Relaxed surfaces of SbNi3 (Pmmn)

Miller indices refer to the conventional cell with roughly a = 5.3 Å, b = 4.2 Å, c = 4.5 Å. A slab's termination, or an adsorbate's site, needn't be the most stable one. Unless it was free, the lattice is the bulk crystal's, which may come from another functional.

A (010) slab (18 Ni and 6 Sb atoms), relaxed in r2SCAN:
24
Lattice="4.4788 0 0 0 5.2736 0 0 0 24.8898" pbc="T T F"
Sb 1.465 2.637 6.99
Ni 1.432 0 7.229
Ni 3.705 1.285 7.212
Ni 3.705 3.989 7.212
Ni 0.78 1.351 9.245
Ni 0.78 3.923 9.245
Sb 3.044 0 9.287
Ni 3.059 2.637 9.274
Ni 1.399 0 11.374
Ni 3.704 1.318 11.394
Sb 1.439 2.637 11.374
Ni 3.704 3.955 11.394
Sb 3.04 0 13.516
Ni 0.775 1.319 13.496
Ni 3.08 2.637 13.516
Ni 0.775 3.955 13.496
Ni 1.42 0 15.616
Ni 3.699 1.286 15.645
Sb 1.434 2.637 15.603
Ni 3.699 3.987 15.645
Ni 0.774 1.352 17.678
Ni 3.047 2.637 17.66
Ni 0.774 3.922 17.678
Sb 3.014 0 17.899

A (010) slab with F added as an adsorbate (1 F, 36 Ni and 12 Sb atoms), relaxed in r2SCAN with the first 24 atoms held:
49
Lattice="4.4788 5.2736 0 -4.4788 5.2736 0 0 0 24.8898" pbc="T T F"
Sb 1.465 2.637 5.74
Sb 1.465 7.91 5.74
Ni -0.774 1.285 5.962
Ni -0.774 3.989 5.962
Ni -3.047 5.274 5.979
Ni 1.432 5.274 5.979
Ni -0.774 6.558 5.962
Ni -0.774 9.262 5.962
Ni 0.78 1.351 7.995
Ni -1.42 2.637 8.024
Ni 0.78 3.923 7.995
Sb -1.434 5.274 8.037
Sb 3.044 5.274 8.037
Ni 0.78 6.624 7.995
Ni -1.42 7.91 8.024
Ni 0.78 9.197 7.995
Ni -0.775 1.318 10.144
Sb 1.439 2.637 10.124
Ni -0.775 3.955 10.144
Ni -3.08 5.274 10.124
Ni 1.399 5.274 10.124
Ni -0.775 6.592 10.144
Sb 1.439 7.91 10.124
Ni -0.775 9.229 10.144
Ni 0.767 1.323 12.245
Ni 0.767 3.951 12.245
Ni -1.408 2.637 12.259
Sb -1.445 5.274 12.266
Sb 3.034 5.274 12.266
Ni 0.781 6.579 12.252
Ni -1.403 7.91 12.26
Ni 0.781 9.242 12.252
Sb 1.421 7.91 14.338
Ni -0.782 1.302 14.396
Sb 1.437 2.637 14.352
Ni -0.782 3.972 14.396
Ni 1.407 5.229 14.413
Ni -3.072 5.318 14.413
Ni -0.774 6.547 14.377
Ni -0.774 9.274 14.377
Ni -1.541 2.637 16.38
Ni 0.772 6.619 16.428
Ni -1.353 7.91 16.351
Ni 0.772 9.202 16.428
Ni 0.808 1.346 16.504
Ni 0.808 3.928 16.504
Sb -1.449 5.263 16.62
Sb 3.03 5.284 16.62
F 0.642 2.637 17.946

A (010) slab with F added as an adsorbate (1 F, 36 Ni and 12 Sb atoms), relaxed in r2SCAN with the first 24 atoms held:
49
Lattice="4.4788 5.2736 0 -4.4788 5.2736 0 0 0 24.8898" pbc="T T F"
Sb 1.465 2.637 5.74
Sb 1.465 7.91 5.74
Ni -0.774 1.285 5.962
Ni -0.774 3.989 5.962
Ni -3.047 5.274 5.979
Ni 1.432 5.274 5.979
Ni -0.774 6.558 5.962
Ni -0.774 9.262 5.962
Ni 0.78 1.351 7.995
Ni -1.42 2.637 8.024
Ni 0.78 3.923 7.995
Sb -1.434 5.274 8.037
Sb 3.044 5.274 8.037
Ni 0.78 6.624 7.995
Ni -1.42 7.91 8.024
Ni 0.78 9.197 7.995
Ni -0.775 1.318 10.144
Sb 1.439 2.637 10.124
Ni -0.775 3.955 10.144
Ni -3.08 5.274 10.124
Ni 1.399 5.274 10.124
Ni -0.775 6.592 10.144
Sb 1.439 7.91 10.124
Ni -0.775 9.229 10.144
Ni 0.776 1.321 12.24
Ni 0.777 3.955 12.246
Ni 0.777 6.592 12.246
Ni 0.776 9.226 12.24
Ni -1.401 2.636 12.273
Sb -1.436 5.274 12.269
Sb 3.041 5.274 12.261
Ni -1.401 7.911 12.273
Sb 1.429 2.628 14.35
Ni -3.095 5.274 14.336
Sb 1.429 7.92 14.35
Ni -0.799 1.288 14.402
Ni -0.78 3.988 14.4
Ni 1.411 5.274 14.359
Ni -0.78 6.559 14.4
Ni -0.799 9.259 14.402
Ni 0.794 1.32 16.413
Ni -1.43 2.672 16.402
Ni 0.751 3.944 16.413
Ni 0.751 6.603 16.413
Ni -1.43 7.876 16.402
Ni 0.794 9.227 16.413
Sb 3.014 5.274 16.657
Sb -1.472 5.274 16.917
F -1.344 5.274 18.868
